Relaxed surfaces of GaFe2B2 (I41/amd)

Miller indices refer to the conventional cell with roughly a = 2.9 Å, c = 21.8 Å. A slab's termination, or an adsorbate's site, needn't be the most stable one. Unless it was free, the lattice is the bulk crystal's, which may come from another functional.

A (001) slab (8 B, 8 Fe and 4 Ga atoms, net moment 11.8 μB), relaxed in r2SCAN:
20
Lattice="4.0998 0 0 0 4.0998 0 0 0 25.0158" pbc="T T F"
Ga 1.025 1.025 7.117
Fe 3.075 1.025 8.708
Fe 1.025 3.075 8.708
B 3.075 3.075 9.239
B 1.025 1.025 9.361
B 4.084 2.064 10.252
B 2.065 4.086 10.252
Fe 2.055 2.057 10.915
Fe 4.095 4.093 10.915
Ga 2.051 0 12.508
Ga 4.099 2.05 12.508
Fe 4.095 0.007 14.1
Fe 2.055 2.043 14.1
B 2.065 0.014 14.764
B 4.084 2.036 14.764
B 1.025 3.075 15.655
B 3.075 1.025 15.777
Fe 1.025 1.025 16.308
Fe 3.075 3.075 16.308
Ga 1.025 3.075 17.899

A (001) slab (4 B, 4 Fe and 2 Ga atoms, net moment 6.8 μB), relaxed in r2SCAN with the first 3 atoms held:
10
Lattice="2.899 0 0 0 2.899 0 0 0 23.4114" pbc="T T F"
Ga 1.449 0 10.903
Fe 0 1.449 12.508
B 1.449 0 13.152
Fe 0 0 7.167
B 1.449 1.449 7.649
B 1.449 0 8.654
Fe 0 1.449 9.329
B 0 0 14.096
Fe 1.449 1.449 14.742
Ga 0 0 16.444

A (110) slab (24 B, 24 Fe and 12 Ga atoms, net moment 41 μB), relaxed in r2SCAN:
60
Lattice="4.0998 0 0 -2.0499 10.8758 0 0 0 25.4144" pbc="T T F"
Ga 0 0 6.614
B -0.059 2.103 7.102
B 2.109 8.773 7.102
Fe 2.069 1.389 7.197
Fe -0.019 9.487 7.197
B 1.014 3.158 7.874
Ga 1.025 5.438 7.908
B 1.036 7.718 7.874
Fe 3.105 3.797 8.034
Fe -1.055 7.079 8.034
B 2.013 2.294 9.081
B 0.037 8.582 9.081
Fe -0.006 1.63 9.174
Fe 2.056 9.245 9.174
Ga 2.05 0 9.282
B 3.051 3.204 10.142
Fe 1.01 3.842 10.134
Ga -1.025 5.438 10.076
Fe 1.04 7.034 10.134
B -1.001 7.672 10.142
Ga 0 0 11.186
Fe 2.04 1.638 11.187
B -0.016 2.273 11.18
B 2.066 8.603 11.18
Fe 0.01 9.238 11.187
B 1.022 3.202 12.196
Fe 3.073 3.839 12.198
Ga 1.025 5.438 12.171
Fe -1.023 7.037 12.198
B 1.028 7.674 12.196
Ga 2.05 0 13.243
Fe 0.002 1.599 13.216
B 2.053 2.236 13.218
B -0.003 8.64 13.218
Fe 2.048 9.277 13.216
B 3.091 3.165 14.235
Fe 1.035 3.8 14.227
Ga -1.025 5.438 14.229
Fe 1.015 7.076 14.227
B -1.041 7.711 14.235
Ga 0 0 15.338
Fe 2.065 1.596 15.28
B 0.024 2.234 15.272
B 2.026 8.642 15.272
Fe -0.015 9.28 15.28
Ga 1.025 5.438 16.132
Fe 3.081 3.807 16.241
Fe -1.031 7.068 16.241
B 1.062 3.144 16.333
B 0.988 7.732 16.333
Fe -0.03 1.641 17.381
Fe 2.08 9.234 17.381
Ga 2.05 0 17.506
B 2.061 2.28 17.54
B -0.011 8.595 17.54
Fe 1.006 4.049 18.218
Fe 1.044 6.827 18.218
B 3.133 3.335 18.312
B -1.084 7.541 18.312
Ga -1.025 5.438 18.8

A (112) slab (24 B, 24 Fe and 12 Ga atoms, net moment 40 μB), relaxed in r2SCAN:
60
Lattice="4.0998 0 0 0 11.0673 0 0 0 25.0449" pbc="T T F"
B 3.014 2.642 7.105
B 0.061 8.175 7.105
Fe 1.064 3.287 7.291
Ga 3.064 4.844 7.253
Fe 2.011 8.821 7.291
Ga 0.011 10.377 7.253
B 4.098 1.495 7.701
B 3.077 7.028 7.701
Fe 2.087 0.833 7.78
Fe 0.988 6.367 7.78
B 0.986 2.164 9.041
B 2.089 7.698 9.041
Fe 3.064 2.811 9.236
Fe 0.011 8.344 9.236
Ga 1.028 4.414 9.549
Ga 2.047 9.947 9.549
Fe 4.083 0.468 9.804
Fe 3.092 6.001 9.804
B 2.025 1.084 9.922
B 1.05 6.618 9.922
B 3.061 1.808 11.106
B 0.014 7.342 11.106
Fe 1.013 2.436 11.233
Fe 2.062 7.969 11.233
Ga 3.07 4.019 11.508
Ga 0.005 9.553 11.508
Fe 2.049 0.07 11.815
Fe 1.026 5.603 11.815
B 4.098 0.69 11.927
B 3.076 6.224 11.927
B 1.027 1.426 13.118
B 2.048 6.96 13.118
Fe 3.076 2.047 13.23
Fe 4.099 7.581 13.23
Ga 1.02 3.631 13.537
Ga 2.055 9.165 13.537
Fe 3.063 5.214 13.812
Fe 0.012 10.748 13.812
B 2.064 0.308 13.939
B 1.011 5.842 13.939
B 3.1 1.032 15.123
B 4.075 6.566 15.123
Fe 1.042 1.649 15.241
Fe 2.033 7.182 15.241
Ga 3.078 3.236 15.496
Ga 4.097 8.77 15.496
Fe 1.014 4.84 15.809
Fe 2.061 10.373 15.809
B 3.036 5.486 16.004
B 0.039 11.02 16.004
B 1.027 0.622 17.344
Fe 3.038 1.283 17.265
B 2.048 6.155 17.344
Fe 0.037 6.817 17.265
Ga 1.014 2.807 17.792
Fe 3.114 4.363 17.754
Ga 2.061 8.34 17.792
Fe 4.06 9.897 17.754
B 0.964 5.009 17.94
B 2.111 10.542 17.94

A (114) slab (24 B, 24 Fe and 12 Ga atoms, net moment 39.8 μB), relaxed in r2SCAN with the first 22 atoms held:
60
Lattice="4.0998 0 0 2.0499 11.6229 0 0 0 25.4827" pbc="T T F"
B 5.125 6.83 10.74
Ga 2.05 10.177 10.906
B 3.075 1.9 11.072
Fe 1.025 2.502 11.299
Fe 2.05 0.055 11.472
B 4.1 0.658 11.699
Ga 3.075 4.004 11.865
B 4.1 7.35 12.031
Fe 2.05 7.952 12.258
Fe 1.025 5.505 12.431
B 3.075 6.107 12.658
Ga 4.1 9.454 12.824
B 1.025 1.177 12.99
Fe 3.075 1.779 13.218
Fe 2.05 10.955 13.39
B 4.1 11.557 13.617
Ga 1.025 3.281 13.783
B 2.05 6.627 13.95
Fe 4.1 7.229 14.177
Fe 3.075 4.782 14.349
B 1.025 5.384 14.576
Ga 2.05 8.731 14.743
Ga 0.013 0.026 7.061
B 2.989 3.433 7.331
Fe 1.028 4.037 7.627
Fe 2.073 1.602 7.71
B 4.092 2.195 7.67
Ga 3.054 5.552 7.759
B 4.182 8.749 8.184
Fe 2.023 9.389 8.427
Fe 5.087 6.898 8.596
B 3.067 7.566 8.637
Ga 4.108 10.889 8.706
B 0.984 2.62 9.135
Fe 3.078 3.212 9.449
Fe 4.096 0.788 9.578
B 2.035 1.367 9.784
Ga 1.027 4.728 10.013
B 2.071 8.043 10.043
Fe 4.098 8.661 10.327
Fe 3.079 6.25 10.531
B 3.092 0.435 14.903
Fe 1.038 1.028 15.124
Fe 4.103 10.241 15.296
B 2.082 10.848 15.586
Ga 3.068 2.524 15.666
B 4.081 5.906 15.873
Fe 1.008 4.042 16.164
Fe 2.06 6.498 16.181
B 3.019 4.623 16.446
Ga 4.107 7.957 16.904
B 3.078 11.282 17.004
Fe 3.042 0.321 17.065
Fe 2.023 9.466 17.185
B 4.174 10.076 17.437
Ga 1.009 1.701 17.814
B 2.02 4.994 17.828
Fe 4.114 5.586 17.98
Fe 3.087 3.192 18.066
B 0.966 3.785 18.34

A (116) slab (48 B, 48 Fe and 24 Ga atoms, net moment 60.4 μB), relaxed in r2SCAN:
120
Lattice="8.1996 0 0 0 12.4941 0 0 0 24.8463" pbc="T T F"
Ga 7.168 5.206 7.23
Ga 6.156 11.453 7.23
Ga 1.395 4.364 7.749
Ga 4.713 4.4 7.719
Ga 0.412 10.647 7.719
Ga 3.73 10.611 7.749
B 0.969 2.245 7.809
B 5.037 2.276 7.805
B 0.088 8.523 7.805
B 4.155 8.492 7.809
Fe 4.161 0.424 8.016
Fe 8.158 0.456 8.045
B 6.133 1.006 8.015
Fe 0.964 6.671 8.016
Fe 5.166 6.703 8.045
B 7.192 7.254 8.015
B 1.998 0.922 8.124
Fe 7.173 2.857 8.137
B 3.127 7.169 8.124
Fe 6.151 9.104 8.137
Fe 3.057 2.681 8.154
Fe 2.068 8.928 8.154
B 3.022 1.21 9.553
B 7.107 1.255 9.553
Fe 3.106 5.591 9.567
B 2.103 7.457 9.553
B 6.218 7.502 9.553
Fe 2.018 11.838 9.567
Fe 7.221 5.611 9.697
Fe 6.103 11.858 9.697
Fe 0.997 1.799 9.913
Fe 5.112 1.785 9.911
B 5.164 6.117 9.939
Fe 0.013 8.032 9.911
Fe 4.127 8.046 9.913
B 8.161 12.364 9.939
B 1.069 6.085 9.951
B 4.055 12.332 9.951
Ga 3.068 3.233 10.619
Ga 7.159 3.236 10.643
Ga 2.057 9.48 10.619
Ga 6.165 9.483 10.643
B 1.005 0.214 11.284
B 5.081 0.23 11.329
B 0.044 6.477 11.329
B 4.12 6.461 11.284
Fe 5.129 4.621 11.44
Fe 8.195 10.868 11.44
Fe 1.027 4.619 11.462
Fe 4.098 10.866 11.462
Fe 3.044 0.771 11.609
Fe 7.149 0.781 11.625
Fe 2.08 7.018 11.609
Fe 6.175 7.028 11.625
B 3.074 5.16 11.729
B 2.051 11.407 11.729
B 7.186 5.163 11.753
B 6.139 11.41 11.753
Ga 0.998 2.211 12.423
Ga 5.089 2.211 12.423
Ga 0.035 8.458 12.423
Ga 4.127 8.458 12.423
B 2.051 5.51 13.117
B 6.139 5.506 13.093
B 3.074 11.757 13.117
B 7.186 11.753 13.093
Fe 7.149 3.642 13.221
Fe 3.044 3.651 13.237
Fe 2.08 9.898 13.237
Fe 6.175 9.889 13.221
Fe 8.195 6.049 13.406
Fe 4.098 6.05 13.385
Fe 1.027 12.297 13.385
Fe 5.129 12.296 13.406
B 5.081 4.193 13.518
B 0.044 10.44 13.518
B 1.005 4.208 13.562
B 4.12 10.455 13.562
Ga 3.068 1.189 14.227
Ga 7.159 1.186 14.203
Ga 2.057 7.437 14.227
Ga 6.165 7.433 14.203
Fe 0.997 2.623 14.933
Fe 5.112 2.637 14.935
B 4.055 4.584 14.895
B 8.161 4.553 14.908
Fe 0.013 8.884 14.935
Fe 4.127 8.87 14.933
B 1.069 10.831 14.895
B 5.164 10.8 14.908
Fe 6.103 5.058 15.15
Fe 7.221 11.305 15.15
B 3.022 3.212 15.293
B 7.107 3.167 15.293
Fe 2.018 5.078 15.279
B 6.218 9.414 15.293
B 2.103 9.459 15.293
Fe 3.106 11.326 15.279
Fe 7.173 1.566 16.709
Fe 3.057 1.741 16.692
B 1.998 3.5 16.722
Fe 6.151 7.813 16.709
Fe 2.068 7.988 16.692
B 3.127 9.747 16.722
B 6.133 3.416 16.831
Fe 4.161 3.998 16.83
Fe 8.158 3.966 16.801
B 7.192 9.663 16.831
Fe 0.964 10.245 16.83
Fe 5.166 10.213 16.801
B 5.037 2.147 17.041
B 0.969 2.177 17.037
B 0.088 8.394 17.041
B 4.155 8.424 17.037
Ga 4.713 0.022 17.127
Ga 1.395 0.059 17.097
Ga 0.412 6.269 17.127
Ga 3.73 6.306 17.097
Ga 6.156 5.463 17.616
Ga 7.168 11.71 17.616
